Relaxed structures from a DFT study of the etch step (*Ge)(*GeH)(*Si)SiH + H2O(g) → (*Ge)(*GeH)SiH(OH) + *SiH (H2O breaking the Si-Si back bond) on Si0.5Ge0.5(100)-(2×1), with one H on each dimer atom

They can include metastable forms, forms that only their symmetry keeps from distorting, and reference structures, such as a clean host or a free molecule. Many lattices were held, and may come from another functional. Learned potentials proposed many of the starting structures, and made any amorphous part.

A slab (28 Ge, 26 H, 1 O and 28 Si atoms), relaxed in r2SCAN+rVV10 with the first 32 atoms held:
83
Lattice="11.0667 0 0 0 11.0667 0 0 0 25" pbc="T T F"
H 3.598 0.842 6.015
H 9.121 0.841 6.005
H 4.704 1.916 6.021
H 10.257 1.954 6.036
H 0.807 3.582 6.037
H 6.372 3.599 6.016
H 1.93 4.685 6.029
H 7.483 4.721 6.046
H 9.133 6.326 6.044
H 3.584 6.371 6
H 4.724 7.489 6.036
H 10.237 7.505 6.044
H 0.831 9.102 6.049
H 6.342 9.119 6.042
H 1.928 10.234 6.016
H 7.467 10.225 6.018
Ge 2.767 0 6.959
Ge 8.3 0 6.959
Si 0 2.767 6.959
Ge 5.533 2.767 6.959
Ge 2.767 5.533 6.959
Si 8.3 5.533 6.959
Si 0 8.3 6.959
Si 5.533 8.3 6.959
Si 1.383 1.383 8.343
Ge 6.917 1.383 8.343
Si 4.15 4.15 8.343
Ge 9.683 4.15 8.343
Si 1.383 6.917 8.343
Si 6.917 6.917 8.343
Ge 4.15 9.683 8.343
Ge 9.683 9.683 8.343
Si 2.723 2.807 9.673
Si 0.053 5.512 9.706
Ge 5.533 5.536 9.728
Ge 2.754 8.28 9.746
Si 8.257 8.299 9.689
Si 5.55 11.044 9.719
Ge 11.064 0.046 9.764
Ge 8.331 2.744 9.793
Ge 4.115 1.383 10.988
Ge 9.662 6.895 10.994
Si 1.367 4.125 11.135
Si 6.938 4.172 11.071
Si 1.397 9.704 11.063
Si 9.716 1.4 11.236
Ge 4.166 6.926 11.232
Ge 6.904 9.659 11.176
Ge 5.535 2.777 12.365
Si 8.268 5.555 12.38
Ge 11.05 8.326 12.368
Si 2.768 11.054 12.366
Si 0.035 2.767 12.583
Ge 2.731 5.492 12.616
Ge 8.342 11.052 12.639
Si 5.543 8.302 12.666
Si 1.454 1.289 13.822
Si 4.084 9.775 13.848
Ge 6.834 1.437 13.932
Ge 9.631 4.238 13.862
Si 6.984 6.842 13.887
Ge 1.281 6.978 13.931
Si 9.776 9.603 13.924
Ge 4.232 4.083 13.952
Si 4.985 0.471 15.101
Ge 3.25 2.19 15.148
Si 6.065 5.072 15.139
Ge 2.247 8.885 15.114
Si 0.495 10.604 15.074
Ge 7.775 3.319 15.169
Si 10.525 6.048 15.152
Ge 8.801 7.782 15.153
H 5.338 0.075 16.504
H 5.711 5.436 16.539
H 10.88 5.646 16.544
O 5.589 8.209 16.528
H 0.161 11.01 16.471
H 2.827 2.52 16.598
H 8.187 2.959 16.616
H 8.411 8.164 16.595
H 2.632 8.546 16.583
H 4.646 8.096 16.704
H 5.738 9.151 16.675

A slab (28 Ge, 26 H, 1 O and 28 Si atoms), relaxed in r2SCAN+rVV10 with the first 32 atoms held:
83
Lattice="11.0667 0 0 0 11.0667 0 0 0 25" pbc="T T F"
H 3.598 0.842 6.015
H 9.121 0.841 6.005
H 4.704 1.916 6.021
H 10.257 1.954 6.036
H 0.807 3.582 6.037
H 6.372 3.599 6.016
H 1.93 4.685 6.029
H 7.483 4.721 6.046
H 9.133 6.326 6.044
H 3.584 6.371 6
H 4.724 7.489 6.036
H 10.237 7.505 6.044
H 0.831 9.102 6.049
H 6.342 9.119 6.042
H 1.928 10.234 6.016
H 7.467 10.225 6.018
Ge 2.767 0 6.959
Ge 8.3 0 6.959
Si 0 2.767 6.959
Ge 5.533 2.767 6.959
Ge 2.767 5.533 6.959
Si 8.3 5.533 6.959
Si 0 8.3 6.959
Si 5.533 8.3 6.959
Si 1.383 1.383 8.343
Ge 6.917 1.383 8.343
Si 4.15 4.15 8.343
Ge 9.683 4.15 8.343
Si 1.383 6.917 8.343
Si 6.917 6.917 8.343
Ge 4.15 9.683 8.343
Ge 9.683 9.683 8.343
Si 2.721 2.808 9.674
Si 0.053 5.512 9.706
Ge 5.535 5.535 9.729
Ge 2.754 8.28 9.746
Si 8.256 8.299 9.69
Si 5.55 11.045 9.718
Ge 11.064 0.049 9.765
Ge 8.332 2.745 9.793
Ge 4.114 1.383 10.986
Ge 9.665 6.899 10.994
Si 1.364 4.126 11.138
Si 6.937 4.169 11.073
Si 1.398 9.706 11.061
Si 9.717 1.404 11.239
Ge 4.163 6.921 11.23
Ge 6.906 9.663 11.176
Ge 5.531 2.776 12.366
Si 8.281 5.544 12.38
Ge 11.053 8.329 12.367
Si 2.768 11.055 12.366
Si 0.035 2.768 12.593
Ge 2.723 5.495 12.619
Ge 8.338 11.063 12.64
Si 5.539 8.305 12.657
Si 1.458 1.288 13.829
Si 4.08 9.776 13.848
Ge 6.826 1.44 13.938
Ge 9.633 4.239 13.886
Si 6.989 6.839 13.868
Ge 1.28 6.987 13.935
Si 9.783 9.619 13.916
Ge 4.221 4.079 13.95
Si 4.994 0.454 15.118
Si 6.06 5.07 15.125
Ge 8.811 7.79 15.129
Ge 2.261 8.877 15.134
Si 0.507 10.598 15.08
Ge 3.258 2.179 15.155
Ge 7.772 3.314 15.186
Si 10.535 6.052 15.171
H 5.347 0.039 16.508
H 5.675 5.48 16.51
H 0.159 11.01 16.472
H 2.829 2.523 16.6
H 8.159 2.928 16.63
H 10.914 5.677 16.559
H 8.379 8.207 16.56
H 2.662 8.536 16.589
O 8.366 5.53 17.79
H 8.232 6.485 17.816
H 7.501 5.162 18.002

A slab (28 Ge, 26 H, 1 O and 28 Si atoms), relaxed in r2SCAN+rVV10 with the first 32 atoms held:
83
Lattice="11.0667 0 0 0 11.0667 0 0 0 25" pbc="T T F"
H 3.598 0.842 6.015
H 9.121 0.841 6.005
H 4.704 1.916 6.021
H 10.257 1.954 6.036
H 0.807 3.582 6.037
H 6.372 3.599 6.016
H 1.93 4.685 6.029
H 7.483 4.721 6.046
H 9.133 6.326 6.044
H 3.584 6.371 6
H 4.724 7.489 6.036
H 10.237 7.505 6.044
H 0.831 9.102 6.049
H 6.342 9.119 6.042
H 1.928 10.234 6.016
H 7.467 10.225 6.018
Ge 2.767 0 6.959
Ge 8.3 0 6.959
Si 0 2.767 6.959
Ge 5.533 2.767 6.959
Ge 2.767 5.533 6.959
Si 8.3 5.533 6.959
Si 0 8.3 6.959
Si 5.533 8.3 6.959
Si 1.383 1.383 8.343
Ge 6.917 1.383 8.343
Si 4.15 4.15 8.343
Ge 9.683 4.15 8.343
Si 1.383 6.917 8.343
Si 6.917 6.917 8.343
Ge 4.15 9.683 8.343
Ge 9.683 9.683 8.343
Si 2.723 2.807 9.673
Si 0.053 5.512 9.705
Ge 5.533 5.536 9.729
Ge 2.754 8.28 9.747
Si 8.256 8.299 9.689
Si 5.55 11.044 9.718
Ge 11.064 0.047 9.765
Ge 8.331 2.745 9.793
Ge 4.115 1.381 10.988
Ge 9.662 6.896 10.993
Si 1.366 4.124 11.135
Si 6.938 4.173 11.072
Si 1.397 9.705 11.064
Si 9.715 1.401 11.236
Ge 4.166 6.926 11.233
Ge 6.902 9.659 11.177
Ge 5.533 2.778 12.364
Si 8.269 5.556 12.381
Ge 11.049 8.327 12.367
Si 2.769 11.054 12.369
Si 0.034 2.767 12.585
Ge 2.729 5.491 12.615
Ge 8.339 11.054 12.639
Si 5.541 8.302 12.668
Si 1.453 1.289 13.824
Ge 6.831 1.439 13.933
Ge 9.63 4.239 13.864
Si 6.984 6.844 13.887
Ge 1.279 6.977 13.928
Si 9.775 9.604 13.923
Si 4.082 9.773 13.854
Ge 4.229 4.083 13.951
Si 4.984 0.473 15.104
Ge 3.247 2.191 15.149
Si 6.064 5.073 15.138
Ge 2.244 8.882 15.118
Si 0.493 10.603 15.075
Ge 7.774 3.319 15.171
Si 10.524 6.05 15.151
Ge 8.8 7.785 15.153
H 5.338 0.082 16.507
H 5.71 5.439 16.538
H 10.88 5.649 16.544
H 0.159 11.009 16.472
H 2.825 2.523 16.599
H 8.184 2.962 16.618
O 5.579 8.221 16.589
H 8.409 8.168 16.594
H 2.623 8.543 16.587
H 5.661 9.172 16.729
H 4.647 8.044 16.769

A slab (28 Ge, 26 H, 1 O and 28 Si atoms), relaxed in r2SCAN+rVV10 with the first 32 atoms held:
83
Lattice="11.0667 0 0 0 11.0667 0 0 0 25" pbc="T T F"
H 3.598 0.842 6.015
H 9.121 0.841 6.005
H 4.704 1.916 6.021
H 10.257 1.954 6.036
H 0.807 3.582 6.037
H 6.372 3.599 6.016
H 1.93 4.685 6.029
H 7.483 4.721 6.046
H 9.133 6.326 6.044
H 3.584 6.371 6
H 4.724 7.489 6.036
H 10.237 7.505 6.044
H 0.831 9.102 6.049
H 6.342 9.119 6.042
H 1.928 10.234 6.016
H 7.467 10.225 6.018
Ge 2.767 0 6.959
Ge 8.3 0 6.959
Si 0 2.767 6.959
Ge 5.533 2.767 6.959
Ge 2.767 5.533 6.959
Si 8.3 5.533 6.959
Si 0 8.3 6.959
Si 5.533 8.3 6.959
Si 1.383 1.383 8.343
Ge 6.917 1.383 8.343
Si 4.15 4.15 8.343
Ge 9.683 4.15 8.343
Si 1.383 6.917 8.343
Si 6.917 6.917 8.343
Ge 4.15 9.683 8.343
Ge 9.683 9.683 8.343
Si 5.535 0.011 9.707
Si 2.725 2.81 9.685
Si 0.072 5.505 9.716
Ge 5.528 5.532 9.728
Ge 2.752 8.268 9.745
Si 8.262 8.292 9.68
Ge 11.06 0.048 9.762
Ge 8.323 2.744 9.794
Ge 4.123 1.411 11.021
Ge 9.671 6.887 10.989
Si 1.393 9.696 11.05
Si 6.914 4.156 11.077
Ge 6.911 9.7 11.11
Si 9.714 1.408 11.234
Si 1.394 4.128 11.176
Ge 4.158 6.909 11.24
Si 2.749 11.055 12.347
Ge 5.542 2.793 12.446
Si 8.269 5.528 12.356
Ge 11.06 8.31 12.366
Si 0.021 2.773 12.595
Si 5.526 8.386 12.562
Ge 8.341 11.04 12.614
Ge 2.778 5.472 12.707
Si 7.023 6.982 13.704
Si 1.412 1.252 13.805
Si 4.056 9.77 13.82
Ge 6.834 1.371 13.947
Ge 9.588 4.23 13.887
Si 9.78 9.603 13.903
Ge 1.274 6.971 13.954
Ge 4.253 4.03 14.118
H 6.108 6.107 14.49
Si 4.969 0.411 15.118
Ge 3.189 2.093 15.15
Ge 8.785 7.802 15.116
Ge 2.251 8.87 15.133
Si 0.487 10.578 15.073
Si 10.494 6.051 15.158
Ge 7.885 3.126 15.268
Si 5.855 4.274 15.966
H 8.553 2.554 16.543
H 6.362 6.418 16.47
H 8.296 8.179 16.533
H 0.139 11.005 16.46
H 5.322 11.038 16.499
H 2.753 2.392 16.601
H 10.817 5.671 16.563
H 2.675 8.549 16.584
O 5.99 5.633 16.885
H 5.304 3.303 16.954

A slab (28 Ge, 26 H, 1 O and 28 Si atoms), relaxed in r2SCAN+rVV10 with the first 32 atoms held:
83
Lattice="11.0667 0 0 0 11.0667 0 0 0 25" pbc="T T F"
H 3.598 0.842 6.015
H 9.121 0.841 6.005
H 4.704 1.916 6.021
H 10.257 1.954 6.036
H 0.807 3.582 6.037
H 6.372 3.599 6.016
H 1.93 4.685 6.029
H 7.483 4.721 6.046
H 9.133 6.326 6.044
H 3.584 6.371 6
H 4.724 7.489 6.036
H 10.237 7.505 6.044
H 0.831 9.102 6.049
H 6.342 9.119 6.042
H 1.928 10.234 6.016
H 7.467 10.225 6.018
Ge 2.767 0 6.959
Ge 8.3 0 6.959
Si 0 2.767 6.959
Ge 5.533 2.767 6.959
Ge 2.767 5.533 6.959
Si 8.3 5.533 6.959
Si 0 8.3 6.959
Si 5.533 8.3 6.959
Si 1.383 1.383 8.343
Ge 6.917 1.383 8.343
Si 4.15 4.15 8.343
Ge 9.683 4.15 8.343
Si 1.383 6.917 8.343
Si 6.917 6.917 8.343
Ge 4.15 9.683 8.343
Ge 9.683 9.683 8.343
Si 5.538 0.008 9.709
Si 2.728 2.809 9.685
Si 0.072 5.504 9.715
Ge 5.528 5.532 9.728
Ge 2.752 8.269 9.745
Si 8.264 8.292 9.68
Ge 11.061 0.048 9.763
Ge 8.322 2.744 9.794
Ge 4.127 1.41 11.022
Ge 9.673 6.886 10.986
Si 6.918 4.16 11.078
Si 1.393 9.695 11.051
Ge 6.915 9.697 11.115
Si 9.713 1.406 11.234
Si 1.394 4.126 11.173
Ge 4.162 6.912 11.239
Si 2.753 11.053 12.348
Ge 5.549 2.792 12.446
Si 8.268 5.538 12.355
Ge 11.06 8.308 12.366
Si 0.022 2.772 12.592
Si 5.535 8.376 12.57
Ge 8.347 11.035 12.619
Ge 2.776 5.477 12.701
Si 7.019 6.966 13.729
Si 1.409 1.247 13.803
Si 4.062 9.767 13.818
Ge 9.595 4.238 13.878
Si 9.775 9.586 13.91
Ge 6.84 1.369 13.951
Ge 1.274 6.97 13.955
Ge 4.241 4.023 14.108
H 6.105 6.063 14.474
Si 4.971 0.41 15.118
Ge 3.187 2.086 15.148
Ge 8.772 7.792 15.136
Ge 2.255 8.87 15.126
Si 0.484 10.571 15.069
Si 10.492 6.054 15.161
Ge 7.891 3.137 15.257
Si 5.862 4.296 15.922
H 0.144 10.999 16.458
H 5.319 11.042 16.503
H 2.753 2.39 16.601
H 8.537 2.588 16.555
H 10.826 5.659 16.561
H 8.311 8.188 16.552
H 2.676 8.549 16.579
O 6.049 5.723 16.752
H 5.32 3.333 16.938
H 5.75 5.681 17.665

A slab (28 Ge, 26 H, 1 O and 28 Si atoms), relaxed in r2SCAN+rVV10 with the first 32 atoms held:
83
Lattice="11.0667 0 0 0 11.0667 0 0 0 25" pbc="T T F"
H 3.598 0.842 6.015
H 9.121 0.841 6.006
H 4.704 1.916 6.021
H 10.257 1.954 6.036
H 0.807 3.582 6.037
H 6.372 3.599 6.017
H 1.93 4.685 6.029
H 7.483 4.721 6.046
H 9.133 6.326 6.044
H 3.584 6.371 6
H 4.724 7.488 6.036
H 10.237 7.505 6.044
H 0.831 9.102 6.049
H 6.342 9.119 6.042
H 1.928 10.234 6.017
H 7.467 10.225 6.018
Ge 2.767 0 6.959
Ge 8.3 0 6.959
Si 0 2.767 6.959
Ge 5.533 2.767 6.959
Ge 2.767 5.533 6.959
Si 8.3 5.533 6.959
Si 0 8.3 6.959
Si 5.533 8.3 6.959
Si 1.383 1.383 8.343
Ge 6.917 1.383 8.343
Si 4.15 4.15 8.343
Ge 9.683 4.15 8.343
Si 1.383 6.917 8.343
Si 6.917 6.917 8.343
Ge 4.15 9.683 8.343
Ge 9.683 9.683 8.343
Si 5.535 0.011 9.707
Si 2.726 2.81 9.686
Si 0.071 5.505 9.717
Ge 5.53 5.53 9.728
Ge 2.753 8.267 9.746
Si 8.263 8.293 9.681
Ge 11.061 0.047 9.763
Ge 8.324 2.742 9.795
Ge 4.125 1.412 11.023
Ge 9.67 6.886 10.99
Si 1.393 9.694 11.05
Si 6.914 4.154 11.079
Ge 6.913 9.701 11.11
Si 9.714 1.406 11.235
Si 1.394 4.127 11.175
Ge 4.161 6.906 11.239
Si 2.75 11.054 12.346
Si 8.267 5.528 12.357
Ge 11.062 8.307 12.368
Ge 5.545 2.791 12.451
Si 0.021 2.773 12.594
Si 5.529 8.384 12.561
Ge 8.341 11.04 12.619
Ge 2.779 5.47 12.708
Si 7.023 6.981 13.711
Si 1.412 1.25 13.803
Si 4.059 9.77 13.817
Ge 9.589 4.232 13.885
Si 9.782 9.601 13.904
Ge 6.837 1.371 13.956
Ge 1.279 6.969 13.954
Ge 4.251 4.027 14.121
H 6.111 6.11 14.505
Si 4.969 0.409 15.121
Ge 3.188 2.089 15.15
Ge 8.788 7.8 15.119
Ge 2.256 8.869 15.129
Si 0.49 10.576 15.072
Si 10.497 6.05 15.158
Ge 7.889 3.133 15.272
Si 5.85 4.266 15.971
H 8.558 2.563 16.548
H 6.323 6.411 16.507
H 8.3 8.177 16.537
H 0.143 11.003 16.459
H 5.317 11.033 16.503
H 2.751 2.389 16.601
H 10.82 5.667 16.562
H 2.681 8.548 16.58
H 5.307 3.275 16.944
O 5.96 5.615 16.909
